Relaxed structures from a DFT study of C on Si's site at the perfect 60° dislocation in Si (Fd-3m)

They can include metastable forms and reference structures, such as a clean host or a free molecule. Learned potentials proposed many of the starting structures, and made any amorphous part.

The defect in the dipole's cell (CSi575), relaxed in r2SCAN:
576
Lattice="18.2425 -18.9558 -1.0481 21.6862 18.9558 0.6063 0 0 15.3992" pbc="T T T"
Si 23.817 -0.388 -0.179
Si 25.959 0.449 -0.192
Si 17.629 -2.752 -0.061
Si 19.821 -16.203 0.008
Si 22.108 -15.403 0.021
Si 20.049 -6.72 0.05
Si 22.261 -5.922 0.049
Si 15.48 -3.591 0.006
Si 22.106 -3.555 -0.034
Si 24.312 -2.729 -0.013
Si 15.48 -15.436 0.065
Si 15.635 -13.084 0.133
Si 22.274 -13.033 0.07
Si 17.841 -12.251 0.087
Si 24.549 -12.269 0.111
Si 17.889 -9.891 0.105
Si 24.598 -9.873 0.108
Si 20.101 -9.084 0.081
Si 13.499 -6.831 0.144
Si 26.846 -6.644 0.122
Si 15.641 -5.946 0.086
Si 29.097 -3.302 0.14
Si 11.298 -3.177 0.142
Si 13.535 -9.15 0.174
Si 26.857 -9.071 0.167
Si 29.1 -5.756 0.185
Si 11.334 -9.882 0.341
Si 31.541 -2.636 0.349
Si 10.893 -0.928 0.33
Si 32.228 -0.326 0.443
Si 9.124 -6.144 0.481
Si 38.794 -0.428 0.51
Si 34.505 0.388 0.514
Si 6.908 -6.785 0.603
Si 9.143 -3.858 0.586
Si 34.947 2.726 0.727
Si 4.967 -2.769 0.755
Si 30.792 3.842 0.895
Si 33.023 6.767 0.878
Si 5.425 -0.427 0.967
Si 7.702 0.304 1.037
Si 1.144 0.409 0.972
Si 30.807 6.128 1
Si 8.399 2.615 1.132
Si 28.581 9.866 1.139
Si 29.044 0.918 1.151
Si 28.637 3.166 1.34
Si 10.843 3.29 1.341
Si 10.842 5.745 1.295
Si 26.429 6.82 1.337
Si 13.094 9.06 1.313
Si 26.378 9.137 1.306
Si 24.249 13.009 1.349
Si 24.285 5.944 1.395
Si 17.729 6.003 1.431
Si 13.095 6.635 1.359
Si 19.871 7.057 1.422
C 19.837 9.074 1.401
Si 21.726 9.748 1.386
Si 15.353 9.853 1.372
Si 22.028 12.14 1.396
Si 15.401 12.249 1.37
Si 17.675 13.017 1.412
Si 24.429 15.377 1.416
Si 15.654 2.772 1.496
Si 22.3 2.77 1.544
Si 17.873 3.609 1.515
Si 24.455 3.592 1.475
Si 17.835 15.384 1.461
Si 20.118 16.185 1.474
Si 13.988 -0.435 1.673
Si 20.539 -0.405 1.727
Si 16.129 0.422 1.662
Si 22.711 0.422 1.738
Si 27.183 -0.29 1.756
Si 18.756 -15.401 1.945
Si 18.757 -3.563 1.88
Si 25.543 -3.491 1.944
Si 14.383 -2.792 1.924
Si 20.941 -2.754 1.869
Si 16.519 -16.241 1.969
Si 18.929 -13.04 2.001
Si 21.168 -12.237 1.996
Si 21.221 -9.869 2.005
Si 16.793 -9.097 2.036
Si 23.461 -9.078 2.022
Si 16.738 -6.742 2.011
Si 23.422 -6.697 1.985
Si 18.922 -5.925 1.967
Si 25.656 -5.878 2.023
Si 12.37 -3.897 2.046
Si 27.786 -2.605 2.001
Si 14.574 -12.264 2.067
Si 14.608 -9.926 2.095
Si 27.982 -9.919 2.111
Si 30.236 -6.619 2.134
Si 12.435 -6.182 2.122
Si 32.527 -5.885 2.24
Si 10.228 -9.163 2.304
Si 32.643 -3.499 2.28
Si 34.991 -2.772 2.346
Si 31.168 0.71 2.265
Si 10.229 -6.862 2.365
Si 35.501 -0.439 2.437
Si 5.852 -5.968 2.548
Si 8.12 -2.953 2.544
Si 37.769 0.377 2.454
Si 5.932 -3.641 2.647
Si 33.955 3.608 2.67
Si 10.846 -0.896 2.775
Si 31.75 2.935 2.761
Si 34.054 5.94 2.774
Si 2.189 -0.405 2.895
Si 4.477 0.401 2.934
Si 8.566 -0.671 2.957
Si 4.953 2.74 2.992
Si 29.712 6.829 2.975
Si 29.685 9.132 3.034
Si 18.885 9.745 3.049
Si 7.3 3.464 3.058
Si 7.422 5.857 3.092
Si 27.545 6.051 3.242
Si 9.711 6.601 3.197
Si 11.974 9.903 3.219
Si 25.238 9.933 3.192
Si 12.155 2.628 3.32
Si 14.289 5.881 3.304
Si 20.972 6.013 3.31
Si 16.523 6.696 3.337
Si 23.183 6.732 3.323
Si 16.571 9.067 3.251
Si 23.044 9.076 3.252
Si 18.809 12.145 3.278
Si 25.329 12.255 3.255
Si 21.012 13.02 3.321
Si 25.555 2.801 3.416
Si 14.402 3.502 3.383
Si 21.155 3.627 3.417
Si 27.643 3.727 3.371
Si 21.192 15.381 3.384
Si 23.431 16.212 3.368
Si 12.691 0.309 3.501
Si 18.998 2.767 3.459
Si 17.227 -0.41 3.628
Si 19.39 0.416 3.622
Si 23.922 -0.379 3.684
Si 26.091 0.493 3.683
Si 15.49 -3.595 3.85
Si 22.11 -3.55 3.815
Si 17.637 -2.757 3.794
Si 24.324 -2.731 3.84
Si 19.821 -16.202 3.858
Si 15.464 -15.436 3.902
Si 22.104 -15.397 3.869
Si 22.273 -13.03 3.919
Si 17.839 -12.253 3.935
Si 20.102 -9.084 3.93
Si 20.051 -6.718 3.896
Si 15.64 -5.953 3.94
Si 22.265 -5.919 3.897
Si 11.218 -2.998 3.855
Si 15.628 -13.08 3.972
Si 24.547 -12.266 3.958
Si 17.888 -9.891 3.954
Si 24.598 -9.872 3.956
Si 26.856 -9.073 4.015
Si 13.511 -6.87 4.048
Si 26.843 -6.647 3.97
Si 29.096 -5.762 4.03
Si 29.083 -3.312 3.981
Si 13.538 -9.182 4.052
Si 11.331 -9.907 4.196
Si 31.509 -2.644 4.188
Si 32.058 -0.306 4.206
Si 9.128 -6.1 4.316
Si 34.404 0.401 4.325
Si 6.912 -6.76 4.441
Si 9.132 -3.801 4.408
Si 38.805 -0.441 4.363
Si 5.012 -2.751 4.62
Si 34.922 2.727 4.562
Si 33.013 6.738 4.737
Si 1.133 0.411 4.814
Si 30.8 3.783 4.77
Si 5.534 -0.425 4.857
Si 30.797 6.082 4.861
Si 7.88 0.288 4.974
Si 8.436 2.626 4.992
Si 28.562 9.888 4.971
Si 10.854 5.752 5.149
Si 26.416 6.86 5.129
Si 13.133 9.063 5.145
Si 26.343 9.169 5.102
Si 10.862 3.301 5.198
Si 24.291 5.942 5.24
Si 13.107 6.64 5.208
Si 19.84 9.066 5.16
Si 15.411 9.856 5.188
Si 22.045 9.868 5.227
Si 15.409 12.242 5.213
Si 22.092 12.229 5.241
Si 17.694 12.952 5.225
Si 24.3 13.059 5.208
Si 15.614 2.73 5.342
Si 28.714 2.986 5.325
Si 24.445 3.591 5.328
Si 17.678 5.915 5.278
Si 19.892 6.712 5.28
Si 17.85 15.336 5.289
Si 24.47 15.413 5.28
Si 20.12 16.171 5.318
Si 22.286 2.791 5.364
Si 17.828 3.548 5.364
Si 13.844 -0.5 5.496
Si 16.011 0.381 5.497
Si 22.706 0.437 5.541
Si 20.551 -0.406 5.556
Si 18.762 -3.566 5.732
Si 20.945 -2.755 5.719
Si 27.246 -0.318 5.679
Si 16.505 -16.24 5.81
Si 18.749 -15.407 5.793
Si 21.166 -12.242 5.847
Si 23.419 -6.703 5.837
Si 18.93 -5.927 5.817
Si 12.289 -3.738 5.809
Si 25.541 -3.503 5.798
Si 14.377 -2.81 5.762
Si 18.925 -13.044 5.851
Si 14.591 -12.278 5.923
Si 21.22 -9.872 5.857
Si 16.796 -9.096 5.887
Si 23.461 -9.084 5.874
Si 16.745 -6.74 5.861
Si 12.382 -6.064 5.936
Si 25.655 -5.887 5.876
Si 27.791 -2.637 5.859
Si 14.623 -9.951 5.955
Si 27.997 -9.913 5.954
Si 30.241 -6.614 5.98
Si 10.221 -9.147 6.138
Si 32.533 -5.879 6.082
Si 32.648 -3.489 6.117
Si 10.214 -6.844 6.203
Si 35 -2.789 6.174
Si 35.467 -0.443 6.239
Si 31.368 0.651 6.224
Si 37.751 0.375 6.283
Si 5.876 -5.96 6.406
Si 8.184 -2.952 6.418
Si 29.09 0.886 6.406
Si 5.98 -3.63 6.511
Si 33.999 3.614 6.537
Si 31.809 2.935 6.635
Si 34.071 5.943 6.632
Si 2.168 -0.397 6.727
Si 4.438 0.416 6.745
Si 4.953 2.748 6.834
Si 29.702 6.848 6.813
Si 8.768 -0.728 6.915
Si 7.302 3.481 6.899
Si 7.423 5.869 6.937
Si 29.676 9.149 6.865
Si 9.715 6.609 7.045
Si 27.568 3.896 7.133
Si 27.496 6.178 7.056
Si 23.135 9.081 7.147
Si 18.727 9.848 7.131
Si 11.995 9.907 7.058
Si 25.315 9.91 7.084
Si 25.356 12.246 7.113
Si 12.154 2.595 7.18
Si 14.395 3.486 7.237
Si 14.288 5.871 7.157
Si 21.014 5.918 7.212
Si 16.523 6.687 7.192
Si 23.198 6.729 7.171
Si 16.493 9.066 7.151
Si 18.776 12.21 7.178
Si 21.011 13.018 7.177
Si 21.183 15.378 7.235
Si 23.418 16.221 7.212
Si 18.995 2.751 7.31
Si 25.557 2.795 7.254
Si 21.178 3.561 7.299
Si 17.22 -0.417 7.445
Si 12.752 0.28 7.425
Si 23.816 -0.388 7.512
Si 19.396 0.404 7.453
Si 25.959 0.445 7.506
Si 17.625 -2.76 7.638
Si 19.822 -16.203 7.707
Si 22.109 -15.403 7.721
Si 20.049 -6.721 7.749
Si 22.261 -5.922 7.748
Si 15.476 -3.597 7.705
Si 22.106 -3.556 7.665
Si 24.312 -2.729 7.683
Si 15.48 -15.44 7.764
Si 15.634 -13.087 7.832
Si 22.276 -13.033 7.77
Si 17.841 -12.253 7.786
Si 24.552 -12.269 7.81
Si 17.888 -9.892 7.804
Si 24.608 -9.873 7.807
Si 20.101 -9.085 7.78
Si 13.494 -6.833 7.843
Si 26.851 -6.644 7.823
Si 15.637 -5.95 7.785
Si 29.102 -3.306 7.84
Si 11.297 -3.179 7.842
Si 13.526 -9.152 7.872
Si 26.872 -9.071 7.867
Si 29.108 -5.76 7.885
Si 11.322 -9.882 8.039
Si 31.548 -2.643 8.048
Si 10.892 -0.93 8.03
Si 32.23 -0.332 8.143
Si 9.123 -6.144 8.18
Si 38.794 -0.433 8.209
Si 34.51 0.37 8.214
Si 6.907 -6.785 8.302
Si 9.142 -3.858 8.285
Si 34.949 2.714 8.426
Si 4.989 -2.748 8.454
Si 30.789 3.843 8.595
Si 33.02 6.767 8.578
Si 5.434 -0.412 8.667
Si 7.709 0.31 8.737
Si 1.145 0.408 8.671
Si 30.804 6.13 8.7
Si 8.402 2.62 8.832
Si 28.588 9.866 8.839
Si 29.042 0.92 8.851
Si 28.633 3.168 9.039
Si 10.845 3.292 9.041
Si 10.847 5.746 8.995
Si 26.435 6.819 9.036
Si 13.103 9.061 9.014
Si 26.389 9.137 9.006
Si 24.299 13.065 9.048
Si 17.678 5.912 9.132
Si 24.295 5.936 9.094
Si 13.101 6.636 9.059
Si 19.889 6.709 9.13
Si 19.835 9.069 9.1
Si 15.359 9.859 9.073
Si 22.043 9.874 9.077
Si 22.094 12.232 9.094
Si 15.397 12.251 9.07
Si 17.672 13.003 9.111
Si 24.456 15.416 9.116
Si 15.623 2.726 9.195
Si 22.306 2.753 9.243
Si 17.831 3.548 9.214
Si 24.457 3.584 9.174
Si 17.837 15.371 9.16
Si 20.12 16.178 9.173
Si 13.975 -0.458 9.373
Si 20.538 -0.409 9.427
Si 16.113 0.389 9.362
Si 22.713 0.412 9.435
Si 27.183 -0.291 9.455
Si 18.757 -15.403 9.645
Si 18.755 -3.566 9.579
Si 25.542 -3.487 9.644
Si 14.374 -2.809 9.625
Si 20.939 -2.757 9.568
Si 16.52 -16.244 9.668
Si 18.929 -13.041 9.701
Si 21.169 -12.238 9.695
Si 21.223 -9.869 9.704
Si 16.79 -9.099 9.733
Si 23.464 -9.078 9.72
Si 16.736 -6.744 9.71
Si 23.423 -6.697 9.684
Si 18.921 -5.927 9.666
Si 25.657 -5.876 9.722
Si 12.361 -3.908 9.746
Si 27.788 -2.605 9.699
Si 14.573 -12.265 9.765
Si 14.604 -9.927 9.792
Si 27.995 -9.918 9.817
Si 30.241 -6.622 9.839
Si 12.43 -6.191 9.822
Si 32.533 -5.89 9.949
Si 10.22 -9.165 10.009
Si 32.648 -3.504 9.985
Si 31.168 0.709 9.963
Si 10.223 -6.864 10.067
Si 35.001 -2.795 10.059
Si 35.505 -0.455 10.143
Si 8.123 -2.952 10.246
Si 37.771 0.371 10.155
Si 5.859 -5.965 10.252
Si 5.936 -3.638 10.348
Si 33.955 3.606 10.366
Si 10.845 -0.898 10.476
Si 31.749 2.935 10.459
Si 34.053 5.938 10.471
Si 2.189 -0.402 10.597
Si 4.478 0.404 10.636
Si 8.567 -0.67 10.658
Si 4.954 2.741 10.694
Si 29.711 6.83 10.677
Si 29.675 9.132 10.745
Si 7.302 3.466 10.759
Si 7.425 5.858 10.793
Si 27.545 6.054 10.945
Si 9.715 6.601 10.898
Si 11.994 9.901 10.932
Si 25.299 9.935 10.927
Si 12.152 2.626 11.022
Si 14.292 5.878 11.006
Si 16.527 6.691 11.047
Si 23.19 6.727 11.017
Si 16.495 9.07 11.015
Si 23.13 9.079 10.994
Si 18.779 12.213 11.04
Si 25.339 12.26 10.96
Si 21.015 13.021 11.033
Si 25.554 2.8 11.119
Si 14.399 3.496 11.084
Si 27.64 3.729 11.073
Si 21.006 5.921 11.062
Si 18.73 9.85 11.068
Si 21.191 15.381 11.089
Si 23.433 16.216 11.071
Si 12.69 0.306 11.202
Si 18.992 2.752 11.162
Si 21.173 3.566 11.15
Si 17.222 -0.421 11.33
Si 19.384 0.405 11.323
Si 23.919 -0.373 11.392
Si 26.091 0.492 11.384
Si 22.109 -3.549 11.515
Si 17.634 -2.765 11.495
Si 24.322 -2.726 11.542
Si 19.821 -16.202 11.559
Si 15.464 -15.435 11.599
Si 22.104 -15.397 11.57
Si 22.273 -13.029 11.619
Si 17.839 -12.252 11.634
Si 20.101 -9.083 11.627
Si 20.051 -6.717 11.596
Si 15.638 -5.957 11.64
Si 22.265 -5.918 11.596
Si 15.488 -3.601 11.55
Si 11.218 -3 11.557
Si 15.628 -13.079 11.67
Si 24.547 -12.265 11.657
Si 17.887 -9.89 11.652
Si 24.598 -9.872 11.655
Si 26.855 -9.072 11.714
Si 13.51 -6.873 11.748
Si 26.843 -6.645 11.67
Si 29.096 -5.762 11.731
Si 29.083 -3.311 11.681
Si 13.538 -9.184 11.752
Si 11.331 -9.908 11.895
Si 31.509 -2.643 11.887
Si 32.058 -0.306 11.905
Si 9.128 -6.1 12.02
Si 34.404 0.401 12.023
Si 6.912 -6.759 12.148
Si 9.131 -3.801 12.111
Si 38.806 -0.441 12.067
Si 5.013 -2.751 12.322
Si 34.922 2.728 12.258
Si 33.012 6.738 12.435
Si 1.133 0.411 12.518
Si 30.8 3.783 12.469
Si 5.535 -0.426 12.558
Si 30.797 6.082 12.562
Si 7.88 0.288 12.675
Si 8.436 2.626 12.694
Si 28.564 9.889 12.697
Si 26.417 6.862 12.835
Si 10.862 3.301 12.901
Si 10.854 5.752 12.851
Si 24.293 5.945 12.939
Si 13.107 6.639 12.913
Si 13.133 9.062 12.886
Si 26.347 9.171 12.851
Si 22.045 9.868 12.929
Si 15.409 12.241 12.932
Si 24.301 13.058 12.912
Si 15.615 2.73 13.043
Si 28.714 2.987 13.025
Si 24.445 3.594 13.031
Si 17.678 5.915 12.989
Si 19.892 6.712 12.987
Si 19.841 9.068 13.043
Si 15.412 9.855 12.962
Si 22.093 12.229 12.953
Si 17.693 12.953 12.997
Si 17.85 15.336 13.032
Si 24.471 15.413 12.981
Si 20.12 16.171 13.027
Si 22.286 2.796 13.109
Si 17.829 3.548 13.066
Si 13.845 -0.5 13.197
Si 16.011 0.381 13.198
Si 20.551 -0.404 13.259
Si 22.705 0.441 13.262
Si 18.762 -3.565 13.433
Si 20.945 -2.753 13.419
Si 27.245 -0.316 13.379
Si 16.505 -16.236 13.51
Si 18.749 -15.404 13.493
Si 21.165 -12.241 13.546
Si 23.418 -6.702 13.536
Si 18.93 -5.926 13.517
Si 12.291 -3.738 13.509
Si 25.539 -3.501 13.498
Si 14.378 -2.809 13.462
Si 18.924 -13.043 13.55
Si 14.592 -12.277 13.622
Si 21.218 -9.871 13.555
Si 16.799 -9.095 13.586
Si 23.458 -9.083 13.572
Si 16.746 -6.739 13.561
Si 12.384 -6.064 13.637
Si 25.652 -5.885 13.575
Si 27.788 -2.635 13.559
Si 14.626 -9.95 13.654
Si 27.982 -9.914 13.659
Si 30.235 -6.612 13.684
Si 10.231 -9.147 13.843
Si 32.526 -5.875 13.79
Si 32.643 -3.483 13.822
Si 10.218 -6.844 13.904
Si 34.991 -2.767 13.888
Si 35.462 -0.428 13.944
Si 31.368 0.653 13.922
Si 37.75 0.38 13.983
Si 5.868 -5.964 14.111
Si 8.181 -2.954 14.121
Si 29.09 0.886 14.105
Si 5.975 -3.634 14.214
Si 33.999 3.617 14.233
Si 31.811 2.936 14.333
Si 34.071 5.945 14.329
Si 2.17 -0.4 14.429
Si 4.438 0.413 14.446
Si 4.952 2.746 14.535
Si 29.703 6.848 14.515
Si 8.767 -0.729 14.616
Si 7.3 3.48 14.599
Si 7.421 5.867 14.637
Si 29.689 9.149 14.576
Si 9.711 6.608 14.745
Si 27.571 3.896 14.835
Si 27.497 6.178 14.76
Si 11.973 9.908 14.77
Si 25.254 9.907 14.819
Si 25.346 12.239 14.821
Si 12.159 2.598 14.882
Si 14.401 3.493 14.939
Si 14.288 5.875 14.859
Si 16.521 6.692 14.902
Si 23.192 6.737 14.865
Si 16.575 9.063 14.917
Si 23.045 9.079 14.894
Si 18.806 12.147 14.94
Si 21.009 13.019 14.89
Si 21.185 15.379 14.941
Si 23.418 16.218 14.915
Si 19 2.765 15.013
Si 25.558 2.799 14.956
Si 21.16 3.623 15.033
Si 20.983 6.011 14.961
Si 17.225 -0.406 15.147
Si 12.755 0.283 15.125
Si 19.401 0.415 15.155
Si 18.888 9.748 15.151
